Relaxed structures: Pm-3m SrTiO3(100) on I4/mmm Ca2ZnN2(001)

4 cells of SrTiO3(100) on 5 of Ca2ZnN2(001), with [001] along [2-10]; the film is strained by +2.1% and +2.1% in the plane and −1.0% along its normal. The learned potential PET-MAD placed the film on the substrate, for up to three pairs of terminations. DFT then relaxed up to 6 Å on each side of the interface, with the rest of the substrate held and the rest of the film rigid, and the same atoms of each slab alone.

The interface (40 Ca, 40 N, 60 O, 20 Sr, 20 Ti and 20 Zn atoms), relaxed in r2SCAN+rVV10:
200
Lattice="3.5633 7.1265 0 -7.1265 3.5633 0 0 0 56" pbc="T T F"
Ca 0.001 0.002 6.856
Ca -3.562 3.565 6.856
Ca 0.001 3.565 6.856
Ca -3.562 7.128 6.856
Ca 0.001 7.128 6.856
N -1.784 1.784 7.098
N -5.347 5.347 7.098
N -1.784 5.347 7.098
N 1.78 5.347 7.098
N -1.784 8.911 7.098
Zn -1.78 1.784 8.925
Zn -5.344 5.347 8.925
Zn -1.78 5.347 8.925
Zn 1.783 5.347 8.925
Zn -1.78 8.91 8.925
N -1.779 1.78 10.744
N -5.343 5.343 10.744
N -1.779 5.343 10.744
N 1.784 5.343 10.744
N -1.779 8.906 10.744
Ca 0 -0.001 10.947
Ca -3.563 3.562 10.947
Ca 0 3.562 10.947
Ca -3.563 7.126 10.947
Ca 0 7.126 10.947
Ca -1.782 1.782 13.114
Ca -5.345 5.345 13.114
Ca -1.782 5.345 13.114
Ca 1.782 5.345 13.114
Ca -1.782 8.908 13.114
N 0 0 13.326
N -3.563 3.563 13.326
N 0 3.563 13.326
N -3.563 7.127 13.326
N 0 7.127 13.326
Zn 0 0 15.153
Zn -3.563 3.563 15.153
Zn 0 3.563 15.153
Zn -3.563 7.127 15.153
Zn 0 7.127 15.153
N 0 0 16.979
N -3.563 3.563 16.979
N 0 3.563 16.979
N -3.563 7.127 16.979
N 0 7.127 16.979
Ca -1.782 1.782 17.192
Ca -5.345 5.345 17.192
Ca -1.782 5.345 17.192
Ca 1.782 5.345 17.192
Ca -1.782 8.908 17.192
Ca 0 0 19.379
Ca -3.563 3.563 19.379
Ca 0 3.563 19.379
Ca -3.563 7.127 19.379
Ca 0 7.127 19.379
N -1.782 1.782 19.591
N -5.345 5.345 19.591
N -1.782 5.345 19.591
N 1.782 5.345 19.591
N -1.782 8.908 19.591
Zn -1.782 1.782 21.418
Zn -5.345 5.345 21.418
Zn -1.782 5.345 21.418
Zn 1.782 5.345 21.418
Zn -1.782 8.908 21.418
N -1.782 1.782 23.244
N -5.345 5.345 23.244
N -1.782 5.345 23.244
N 1.782 5.345 23.244
N -1.782 8.908 23.244
Ca 0 0 23.457
Ca -3.563 3.563 23.457
Ca 0 3.563 23.457
Ca -3.563 7.127 23.457
Ca 0 7.127 23.457
Ca -1.768 1.777 25.634
Ca -5.344 5.324 25.634
Ca 1.764 5.328 25.639
Ca -1.753 5.35 25.653
N -3.56 7.138 25.657
Ca -1.802 8.929 25.656
N 0 0.02 25.824
N -0.018 3.559 25.817
N -3.537 3.552 26.044
N 0.01 7.144 26.03
Zn -3.568 7.084 27.437
Zn 0.032 3.313 27.629
Zn 3.325 7.074 27.64
Zn -3.277 3.522 27.856
Zn 0.02 7.39 27.85
N -3.532 7 29.188
N 0.227 3.118 29.406
N 3.103 6.795 29.408
Ca -1.636 5.583 29.546
Ca -5.041 5.196 29.589
Ca -2.189 8.953 29.598
N -3.125 3.766 29.706
Ca 1.704 4.892 29.651
N -0.29 7.532 29.695
Ca -1.635 1.657 30.211
Ti -2.96 4.05 31.695
O -1.666 6.006 31.725
Ti -0.609 7.569 31.685
O -2.632 8.809 31.748
O 1.758 4.332 31.82
O -4.527 5.133 31.791
O 0.016 0.87 31.925
O -1.002 3.339 31.949
O -3.533 2.34 31.994
Ti 0.742 2.754 31.99
Ti 2.948 6.26 31.977
O 1.1 6.944 31.974
Sr -3.458 6.922 33.507
O -2.766 4.325 33.742
O -0.901 7.701 33.745
O 0.935 2.645 33.776
Sr -5.26 3.374 33.79
Sr -0.079 5.205 33.772
O 2.895 6.059 33.772
Sr -1.824 1.641 33.862
O -3.557 2.467 35.649
Ti -2.616 4.328 35.649
O 0.956 6.924 35.648
Ti -0.937 7.897 35.645
O 0.033 0.766 35.674
Ti 0.925 2.427 35.724
O -0.893 3.411 35.664
O 1.818 4.316 35.708
O -4.475 5.174 35.707
O -1.779 6.037 35.71
Ti 2.613 6.002 35.717
O -2.621 8.736 35.716
Sr -1.765 1.607 37.607
O 0.908 2.498 37.607
Sr -5.328 3.389 37.607
O -2.656 4.28 37.607
Sr 0.017 5.171 37.607
O 2.689 6.061 37.607
Sr -3.546 6.952 37.607
O -0.874 7.843 37.607
O 0.017 0.717 39.539
O -3.546 2.498 39.539
Ti 0.908 2.498 39.539
O -0.874 3.389 39.539
Ti -2.656 4.28 39.539
O 1.798 4.28 39.539
O -4.437 5.171 39.539
O -1.765 6.061 39.539
Ti 2.689 6.061 39.539
O 0.908 6.952 39.539
Ti -0.874 7.843 39.539
O -2.656 8.734 39.539
Sr -1.765 1.607 41.471
O 0.908 2.498 41.471
Sr -5.328 3.389 41.471
O -2.656 4.28 41.471
Sr 0.017 5.171 41.471
O 2.689 6.061 41.471
Sr -3.546 6.952 41.471
O -0.874 7.843 41.471
O 0.017 0.717 43.403
O -3.546 2.498 43.403
Ti 0.908 2.498 43.403
O -0.874 3.389 43.403
Ti -2.656 4.28 43.403
O 1.798 4.28 43.403
O -4.437 5.171 43.403
O -1.765 6.061 43.403
Ti 2.689 6.061 43.403
O 0.908 6.952 43.403
Ti -0.874 7.843 43.403
O -2.656 8.734 43.403
Sr -1.758 1.614 45.262
O 0.903 2.494 45.314
Sr -5.321 3.395 45.262
O -2.66 4.276 45.314
Sr 0.024 5.177 45.262
O 2.685 6.058 45.314
Sr -3.539 6.958 45.262
O -0.878 7.839 45.314
O 0.018 0.714 47.262
O -3.546 2.495 47.262
Ti 0.926 2.515 47.312
O -0.874 3.394 47.261
Ti -2.637 4.297 47.312
O 1.799 4.277 47.262
O -4.437 5.176 47.261
O -1.764 6.059 47.262
Ti 2.708 6.079 47.312
O 0.908 6.957 47.261
Ti -0.856 7.86 47.312
O -2.655 8.739 47.261
Sr -1.747 1.626 48.937
Sr -5.311 3.408 48.937
Sr 0.034 5.189 48.937
Sr -3.529 6.971 48.937
O 0.898 2.489 49.182
O -2.665 4.27 49.182
O 2.68 6.052 49.182
O -0.883 7.834 49.182

The strained slab of Pm-3m SrTiO3(100) alone (60 O, 20 Sr and 20 Ti atoms), relaxed in r2SCAN+rVV10:
100
Lattice="3.5633 7.1265 0 -7.1265 3.5633 0 0 0 30.72" pbc="T T F"
O 0.095 0.767 6.702
O -3.467 2.548 6.702
O -0.78 3.389 6.702
O 1.878 4.329 6.702
O -4.342 5.172 6.702
O -1.687 6.112 6.702
O 1.003 6.954 6.702
O -2.561 8.734 6.702
Ti 0.796 2.458 6.773
Ti -2.767 4.239 6.773
Ti 2.578 6.021 6.773
Ti -0.986 7.803 6.773
Sr -1.825 1.585 8.478
Sr -5.389 3.366 8.477
Sr -0.044 5.148 8.477
Sr -3.607 6.929 8.478
O 0.975 2.516 8.595
O -2.589 4.298 8.595
O 2.756 6.08 8.595
O -0.807 7.861 8.595
O 0.062 0.741 10.53
O -3.502 2.523 10.53
Ti 0.809 2.462 10.54
O -0.821 3.389 10.53
Ti -2.755 4.244 10.54
O 1.843 4.305 10.53
O -4.384 5.17 10.53
Ti 2.59 6.026 10.54
O -1.72 6.086 10.53
O 0.961 6.952 10.53
Ti -0.973 7.807 10.54
O -2.603 8.734 10.53
Sr -1.752 1.608 12.45
O 0.921 2.499 12.45
Sr -5.315 3.39 12.45
O -2.643 4.28 12.45
Sr 0.03 5.171 12.45
O 2.702 6.062 12.45
Sr -3.534 6.953 12.45
O -0.861 7.844 12.45
O 0.03 0.717 14.382
O -3.534 2.499 14.382
Ti 0.921 2.499 14.382
O -0.861 3.39 14.382
Ti -2.643 4.28 14.382
O 1.811 4.28 14.382
O -4.424 5.171 14.382
O -1.752 6.062 14.382
Ti 2.702 6.062 14.382
O 0.921 6.953 14.382
Ti -0.861 7.844 14.382
O -2.643 8.735 14.382
Sr -1.752 1.608 16.314
O 0.921 2.499 16.314
Sr -5.315 3.39 16.314
O -2.643 4.28 16.314
Sr 0.03 5.171 16.314
O 2.702 6.062 16.314
Sr -3.534 6.953 16.314
O -0.861 7.844 16.314
O 0.03 0.717 18.246
O -3.534 2.499 18.246
Ti 0.921 2.499 18.246
O -0.861 3.39 18.246
Ti -2.643 4.28 18.246
O 1.811 4.28 18.246
O -4.424 5.171 18.246
O -1.752 6.062 18.246
Ti 2.702 6.062 18.246
O 0.921 6.953 18.246
Ti -0.861 7.844 18.246
O -2.643 8.735 18.246
Sr -1.745 1.614 20.104
Sr -5.308 3.396 20.104
Sr 0.037 5.177 20.104
Sr -3.526 6.959 20.104
O 0.916 2.495 20.157
O -2.647 4.277 20.157
O 2.698 6.058 20.157
O -0.865 7.84 20.157
O 0.031 0.714 22.104
O -3.533 2.496 22.104
O -0.861 3.395 22.104
O 1.812 4.278 22.104
O -4.424 5.176 22.104
O -1.751 6.059 22.104
O 0.921 6.958 22.104
O -2.642 8.74 22.104
Ti 0.939 2.516 22.154
Ti -2.624 4.298 22.154
Ti 2.721 6.079 22.154
Ti -0.842 7.861 22.154
Sr -1.734 1.627 23.78
Sr -5.298 3.408 23.78
Sr 0.047 5.19 23.78
Sr -3.516 6.971 23.78
O 0.911 2.489 24.024
O -2.652 4.271 24.024
O 2.693 6.053 24.024
O -0.871 7.834 24.024

The interface (40 Ca, 40 N, 60 O, 20 Sr, 20 Ti and 20 Zn atoms), relaxed in r2SCAN+rVV10:
200
Lattice="3.5633 7.1265 0 -7.1265 3.5633 0 0 0 56" pbc="T T F"
Ca 0.001 0.002 6.733
Ca -3.562 3.565 6.733
Ca 0.001 3.565 6.733
Ca -3.562 7.128 6.733
Ca 0.001 7.128 6.733
N -1.784 1.784 6.975
N -5.347 5.347 6.975
N -1.784 5.347 6.975
N 1.78 5.347 6.975
N -1.784 8.911 6.975
Zn -1.78 1.784 8.801
Zn -5.344 5.347 8.801
Zn -1.78 5.347 8.801
Zn 1.783 5.347 8.801
Zn -1.78 8.91 8.801
N -1.779 1.78 10.621
N -5.343 5.343 10.621
N -1.779 5.343 10.621
N 1.784 5.343 10.621
N -1.779 8.906 10.621
Ca 0 -0.001 10.824
Ca -3.563 3.562 10.824
Ca 0 3.562 10.824
Ca -3.563 7.126 10.824
Ca 0 7.126 10.824
Ca -1.782 1.782 12.99
Ca -5.345 5.345 12.99
Ca -1.782 5.345 12.99
Ca 1.782 5.345 12.99
Ca -1.782 8.908 12.99
N 0 0 13.203
N -3.563 3.563 13.203
N 0 3.563 13.203
N -3.563 7.127 13.203
N 0 7.127 13.203
Zn 0 0 15.029
Zn -3.563 3.563 15.029
Zn 0 3.563 15.029
Zn -3.563 7.127 15.029
Zn 0 7.127 15.029
N 0 0 16.856
N -3.563 3.563 16.856
N 0 3.563 16.856
N -3.563 7.127 16.856
N 0 7.127 16.856
Ca -1.782 1.782 17.068
Ca -5.345 5.345 17.068
Ca -1.782 5.345 17.068
Ca 1.782 5.345 17.068
Ca -1.782 8.908 17.068
Ca 0 0 19.255
Ca -3.563 3.563 19.255
Ca 0 3.563 19.255
Ca -3.563 7.127 19.255
Ca 0 7.127 19.255
N -1.782 1.782 19.468
N -5.345 5.345 19.468
N -1.782 5.345 19.468
N 1.782 5.345 19.468
N -1.782 8.908 19.468
Zn -1.782 1.782 21.294
Zn -5.345 5.345 21.294
Zn -1.782 5.345 21.294
Zn 1.782 5.345 21.294
Zn -1.782 8.908 21.294
N -1.782 1.782 23.121
N -5.345 5.345 23.121
N -1.782 5.345 23.121
N 1.782 5.345 23.121
N -1.782 8.908 23.121
Ca 0 0 23.333
Ca -3.563 3.563 23.333
Ca 0 3.563 23.333
Ca -3.563 7.127 23.333
Ca 0 7.127 23.333
Ca -1.78 1.782 25.467
Ca -1.801 5.338 25.515
Ca -5.349 5.368 25.514
Ca 1.808 5.352 25.514
Ca -1.772 8.885 25.514
N -7.107 3.56 25.703
N -3.579 3.566 25.708
N 0.006 3.581 25.707
N 0 7.109 25.705
N -3.56 7.126 25.798
Zn -3.738 3.532 27.525
Zn -6.937 3.598 27.518
Zn -0.022 3.745 27.523
Zn 0.044 6.944 27.52
Zn -3.551 7.127 27.629
Ca -1.767 1.784 28.962
N 0.103 0.232 29.324
N -3.638 3.341 29.333
N -0.209 3.651 29.331
N 0.246 7.037 29.326
N -3.542 7.128 29.475
Ca -2.107 5.058 29.695
Ca 2.15 5.633 29.693
Ca -5.612 5.691 29.693
Ca -1.474 8.56 29.695
O 1.16 2.522 31.965
O -2.498 4.688 31.965
O 2.554 6.005 31.964
O -1.087 8.159 31.965
Sr -5.295 3.566 32.141
Sr 0.028 5.35 32.141
Sr -1.741 1.776 32.166
Sr -3.533 7.127 32.169
O -0.006 0.846 33.796
O -3.483 2.714 33.795
Ti 0.932 2.709 33.842
O -0.811 3.519 33.792
Ti -2.672 4.461 33.844
Ti 2.744 6.23 33.841
O 0.883 7.17 33.799
Ti -0.862 7.982 33.843
O 1.779 4.406 33.963
O -4.372 5.305 33.967
O -1.706 6.28 33.965
O -2.683 8.946 33.961
O 0.898 2.595 35.807
O -2.557 4.425 35.808
O 2.633 6.26 35.807
O -0.83 8.095 35.808
Sr -1.746 1.781 35.855
Sr -5.311 3.563 35.857
Sr 0.037 5.345 35.857
Sr -3.528 7.128 35.855
O 0.036 0.89 37.725
O -3.527 2.672 37.725
Ti 0.927 2.672 37.725
O -0.855 3.563 37.725
Ti -2.636 4.453 37.725
O 1.818 4.453 37.725
O -4.418 5.344 37.725
O -1.745 6.235 37.725
Ti 2.708 6.235 37.725
O 0.927 7.126 37.725
Ti -0.855 8.017 37.725
O -2.636 8.908 37.725
Sr -1.746 1.781 39.658
O 0.927 2.672 39.658
Sr -5.309 3.563 39.658
O -2.636 4.453 39.658
Sr 0.036 5.344 39.658
O 2.708 6.235 39.658
Sr -3.527 7.126 39.658
O -0.855 8.017 39.658
O 0.036 0.89 41.59
O -3.527 2.672 41.59
Ti 0.927 2.672 41.59
O -0.855 3.563 41.59
Ti -2.636 4.453 41.59
O 1.818 4.453 41.59
O -4.418 5.344 41.59
O -1.745 6.235 41.59
Ti 2.708 6.235 41.59
O 0.927 7.126 41.59
Ti -0.855 8.017 41.59
O -2.636 8.908 41.59
Sr -1.746 1.781 43.522
O 0.927 2.672 43.522
Sr -5.309 3.563 43.522
O -2.636 4.453 43.522
Sr 0.036 5.344 43.522
O 2.708 6.235 43.522
Sr -3.527 7.126 43.522
O -0.855 8.017 43.522
O 0.077 0.916 45.441
Ti 0.81 2.634 45.426
O -3.486 2.698 45.441
O -0.807 3.564 45.441
Ti -2.754 4.416 45.426
O 1.859 4.479 45.441
O -4.371 5.346 45.441
Ti 2.591 6.197 45.426
O -1.705 6.261 45.441
O 0.974 7.127 45.441
Ti -0.972 7.979 45.426
O -2.589 8.909 45.441
O 0.98 2.689 47.371
O -2.583 4.471 47.371
O 2.762 6.252 47.371
O -0.802 8.034 47.371
Sr -1.829 1.754 47.484
Sr -5.392 3.535 47.484
Sr -0.047 5.317 47.484
Sr -3.61 7.098 47.484
Ti 0.799 2.63 49.193
Ti -2.764 4.412 49.193
Ti 2.581 6.193 49.193
Ti -0.982 7.975 49.193
O 0.102 0.939 49.274
O -3.461 2.72 49.274
O -0.774 3.562 49.272
O 1.884 4.502 49.274
O -4.337 5.343 49.272
O -1.679 6.284 49.274
O 1.008 7.125 49.272
O -2.555 8.906 49.272

The strained slab of Pm-3m SrTiO3(100) alone (60 O, 20 Sr and 20 Ti atoms), relaxed in r2SCAN+rVV10:
100
Lattice="3.5633 7.1265 0 -7.1265 3.5633 0 0 0 30.72" pbc="T T F"
O 0.97 2.687 6.693
O -2.586 4.461 6.693
O 2.76 6.242 6.693
O -0.811 8.032 6.693
Sr -1.808 1.765 6.936
Sr -5.37 3.542 6.936
Sr -0.026 5.323 6.936
Sr -3.589 7.11 6.936
O 0.036 0.902 8.617
O -3.526 2.683 8.62
Ti 0.871 2.653 8.569
O -0.846 3.552 8.621
Ti -2.692 4.436 8.569
O 1.819 4.464 8.62
O -4.409 5.333 8.616
O -1.746 6.246 8.617
Ti 2.651 6.217 8.569
O 0.936 7.114 8.616
Ti -0.912 8 8.569
O -2.627 8.896 8.622
Sr -1.761 1.774 10.614
O 0.951 2.676 10.556
Sr -5.325 3.556 10.614
O -2.614 4.46 10.556
Sr 0.02 5.337 10.614
O 2.732 6.242 10.556
Sr -3.543 7.119 10.614
O -0.83 8.02 10.556
O 0.044 0.89 12.473
O -3.519 2.672 12.473
Ti 0.935 2.672 12.473
O -0.846 3.563 12.473
Ti -2.628 4.454 12.473
O 1.826 4.454 12.473
O -4.41 5.345 12.473
O -1.737 6.235 12.473
Ti 2.717 6.235 12.473
O 0.935 7.126 12.473
Ti -0.846 8.017 12.473
O -2.628 8.908 12.473
Sr -1.737 1.781 14.405
O 0.935 2.672 14.405
Sr -5.3 3.563 14.405
O -2.628 4.454 14.405
Sr 0.044 5.345 14.405
O 2.717 6.235 14.405
Sr -3.519 7.126 14.405
O -0.846 8.017 14.405
O 0.044 0.89 16.337
O -3.519 2.672 16.337
Ti 0.935 2.672 16.337
O -0.846 3.563 16.337
Ti -2.628 4.454 16.337
O 1.826 4.454 16.337
O -4.41 5.345 16.337
O -1.737 6.235 16.337
Ti 2.717 6.235 16.337
O 0.935 7.126 16.337
Ti -0.846 8.017 16.337
O -2.628 8.908 16.337
Sr -1.737 1.781 18.269
O 0.935 2.672 18.269
Sr -5.3 3.563 18.269
O -2.628 4.454 18.269
Sr 0.044 5.345 18.269
O 2.717 6.235 18.269
Sr -3.519 7.126 18.269
O -0.846 8.017 18.269
O 0.086 0.916 20.189
Ti 0.818 2.635 20.174
O -3.478 2.698 20.189
O -0.799 3.565 20.188
Ti -2.745 4.416 20.174
O 1.867 4.48 20.189
O -4.362 5.346 20.188
Ti 2.6 6.198 20.174
O -1.696 6.261 20.189
O 0.982 7.128 20.188
Ti -0.964 7.979 20.174
O -2.581 8.909 20.188
O 0.989 2.689 22.119
O -2.575 4.471 22.119
O 2.77 6.253 22.119
O -0.793 8.034 22.119
Sr -1.82 1.754 22.232
Sr -5.383 3.536 22.232
Sr -0.038 5.317 22.232
Sr -3.602 7.099 22.232
Ti 0.808 2.631 23.94
Ti -2.755 4.412 23.94
Ti 2.59 6.194 23.94
Ti -0.974 7.976 23.94
O 0.11 0.939 24.022
O -3.453 2.721 24.022
O -0.765 3.562 24.02
O 1.892 4.502 24.022
O -4.328 5.344 24.02
O -1.671 6.284 24.022
O 1.016 7.125 24.02
O -2.547 8.907 24.02
